Relaxed point defects in Cd4OS3 (Pmn21)

Each is one defect in a periodic cell, named by the atoms that it adds and removes. Nearby atoms may have rearranged, and its site needn't be the most stable one. Unless it was free, the lattice is the bulk crystal's, which may come from another functional.

Si in place of one S atom (Cd24O6S17Si, charge +2), loosely relaxed in r2SCAN:
48
Lattice="0 6.9588 -6.5066 8.0312 0 -6.5066 -8.0312 -6.9588 -6.5066" pbc="T T T"
Cd 0.174 -1.155 -17.394
Cd 2.651 2.33 -16.616
O -0.54 0.706 -16.362
S -1.732 -2.151 -15.698
O -2.975 0.702 -15.325
Si -1.409 0.107 -15.103
Cd 3.975 1.248 -13.359
Cd -3.827 1.164 -13.237
Cd 0.068 -6.329 -13.105
Cd -1.73 -2.259 -13.028
Cd 1.885 -2.207 -13.007
Cd -0.15 0.743 -12.953
Cd 6.231 4.802 -12.998
S -1.913 -4.745 -12.69
S 1.86 2.188 -12.392
S -3.961 -1.209 -12.343
O 0.063 -1.364 -12.164
S -1.971 2.356 -12.063
Cd -2.033 -4.574 -10.238
Cd 0.023 -1.339 -9.994
Cd -6.458 -4.222 -9.863
Cd 2.131 2.168 -9.866
Cd 4.038 5.864 -9.903
Cd -3.905 -0.937 -9.802
Cd 4.018 -0.906 -9.79
Cd 5.817 2.146 -9.778
Cd -2.019 2.246 -9.545
S 2.097 -2.43 -9.083
S -6.149 -1.918 -9.084
O -3.917 1.152 -9.063
O 3.976 1.205 -9.099
S 2.066 4.616 -9.082
S -2.035 -2.446 -9.013
S 0.079 0.972 -8.977
S -1.976 4.727 -8.996
Cd 3.905 1.252 -6.892
Cd 1.821 -2.329 -6.555
Cd 1.781 4.843 -6.585
Cd -1.831 -2.276 -6.466
Cd -0.007 0.892 -6.451
S -6.015 -4.748 -6.027
O 0.031 -1.226 -5.862
S 3.981 -1.065 -5.888
S -3.977 -1.07 -5.829
S -2.007 2.365 -5.791
S 1.957 2.405 -5.803
Cd 0.047 -1.323 -3.682
S -0.014 1.011 -2.617

Si in place of one S atom (Cd24O6S17Si, charge +4), loosely relaxed in r2SCAN:
48
Lattice="0 6.9588 -6.5066 8.0312 0 -6.5066 -8.0312 -6.9588 -6.5066" pbc="T T T"
Cd 0.327 -1.051 -17.328
Cd 2.651 2.364 -16.554
O -0.557 0.72 -15.941
S -1.858 -2.13 -15.639
Si -1.842 -0.097 -15.491
O -3.229 0.692 -15.383
Cd 4.135 1.212 -13.434
Cd -3.948 1.171 -13.182
Cd 0.113 -6.357 -13.072
Cd 6.232 4.754 -13.057
Cd 1.905 -2.183 -13.003
Cd -1.758 -2.3 -12.923
S -1.821 -4.759 -12.509
Cd 0.161 0.912 -12.537
S -3.958 -1.202 -12.355
S 2.153 2.324 -12.354
O 0.034 -1.227 -12.305
S -1.892 2.282 -12.329
Cd -1.95 -4.427 -10.083
Cd -0.008 -1.322 -10.072
Cd 3.723 5.734 -10.041
Cd -6.436 -4.26 -9.895
Cd 5.839 1.753 -9.94
Cd -3.97 -0.92 -9.826
Cd 2.229 2.159 -9.818
Cd 3.939 -0.967 -9.739
Cd -2.004 2.24 -9.746
S 1.991 -2.428 -9.095
S -6.165 -1.957 -9.058
S 0.093 1.003 -9.119
O -3.866 1.168 -9.129
S -2.027 4.675 -9.054
S -2.05 -2.298 -8.976
O 4.011 1.146 -9.031
S 1.898 4.552 -9.026
Cd 4.01 1.323 -6.834
Cd 1.822 -2.25 -6.581
Cd 0.071 0.885 -6.586
Cd 1.805 4.812 -6.548
Cd -1.829 -2.225 -6.443
S -6.055 -4.692 -5.951
O 0.036 -1.191 -5.868
S 4.045 -1.047 -5.942
S -3.977 -1.053 -5.787
S -1.887 2.35 -5.812
S 1.988 2.386 -5.813
Cd -0.027 -1.29 -3.698
S 0.028 1.001 -2.551

Si in place of one S atom (Cd24O6S17Si, charge +1, atomic moments summing to 0.5 μB), loosely relaxed in r2SCAN:
48
Lattice="0 6.9588 -6.5066 8.0312 0 -6.5066 -8.0312 -6.9588 -6.5066" pbc="T T T"
Cd 0.196 -1.362 -17.391
O -0.019 0.74 -16.38
Cd 2.011 2.013 -16.432
S -1.68 -2.173 -15.674
O -2.624 0.743 -15.371
Si -1.02 0.335 -15.157
Cd 3.936 1.246 -13.357
Cd -3.821 1.19 -13.326
Cd -1.717 -2.286 -13.053
Cd 1.845 -2.297 -13.059
Cd 0.013 -6.317 -13.039
Cd 6.283 4.813 -13.01
Cd -0.06 0.768 -12.838
S -1.955 -4.734 -12.477
S -3.931 -1.163 -12.365
S 1.899 2.264 -12.308
O 0.064 -1.367 -12.172
S -1.973 2.356 -12.123
Cd -2.943 -4.421 -10.175
Cd 0.033 -1.363 -9.987
Cd 4.177 5.943 -9.879
Cd -5.913 -4.614 -9.784
Cd -3.989 -0.89 -9.788
Cd 3.976 -0.946 -9.788
Cd 2.128 2.201 -9.777
Cd 5.871 2.199 -9.786
Cd -2.266 2.258 -9.618
S 2.061 -2.523 -9.073
S -6.115 -2.14 -9.146
S -0.04 1.024 -9.075
O -4.139 1.184 -9.066
O 4.002 1.192 -9.134
S 2.125 4.697 -9.123
S -2.073 -2.363 -9.026
S -1.986 4.719 -9.018
Cd 3.945 1.258 -6.93
Cd 1.857 4.796 -6.617
Cd 1.812 -2.273 -6.549
Cd -1.869 -2.243 -6.474
Cd -0.052 0.9 -6.54
S -6.016 -4.806 -5.975
O -0.002 -1.2 -5.855
S 4.008 -1.061 -5.886
S 1.931 2.361 -5.871
S -4.052 -1.082 -5.83
S -2.033 2.357 -5.825
Cd 0.037 -1.235 -3.655
S 0.017 1.07 -2.577

Si in place of one S atom (Cd24O6S17Si, charge +3, atomic moments summing to 0.6 μB), loosely relaxed in r2SCAN:
48
Lattice="0 6.9588 -6.5066 8.0312 0 -6.5066 -8.0312 -6.9588 -6.5066" pbc="T T T"
Cd 0.225 -1.086 -17.357
Cd 2.618 2.341 -16.571
O -0.486 0.735 -16.107
S -1.745 -2.106 -15.649
O -3.049 0.688 -15.308
Si -1.559 -0.005 -15.133
Cd 4.037 1.244 -13.402
Cd -3.92 1.159 -13.211
Cd 0.065 -6.346 -13.099
Cd -1.771 -2.333 -12.97
Cd 1.901 -2.209 -13.02
Cd 6.253 4.815 -13.025
Cd -0.072 0.794 -12.839
S -1.908 -4.796 -12.586
S -3.973 -1.216 -12.352
S 1.94 2.221 -12.427
O 0.038 -1.316 -12.264
S -1.951 2.334 -12.209
Cd -1.994 -4.557 -10.14
Cd 0.013 -1.312 -10.058
Cd -6.458 -4.224 -9.895
Cd 5.822 1.918 -9.875
Cd 2.159 2.165 -9.892
Cd 3.968 5.815 -9.941
Cd -3.931 -0.923 -9.819
Cd 3.985 -0.946 -9.788
Cd -2.012 2.25 -9.651
S 2.043 -2.417 -9.1
S -6.153 -1.925 -9.084
S 0.076 0.992 -9.051
O -3.895 1.168 -9.106
O 3.969 1.174 -9.091
S 2.025 4.596 -9.091
S -2.03 -2.384 -9.036
S -1.988 4.709 -9.03
Cd 3.918 1.252 -6.886
Cd 1.824 -2.298 -6.571
Cd 1.787 4.817 -6.596
Cd -1.821 -2.235 -6.501
Cd 0.01 0.892 -6.525
S -6.061 -4.727 -5.979
O 0.034 -1.208 -5.877
S 4.005 -1.076 -5.905
S -3.973 -1.063 -5.831
S -1.966 2.379 -5.811
S 1.953 2.395 -5.819
Cd 0.031 -1.311 -3.703
S 0.01 1.01 -2.593
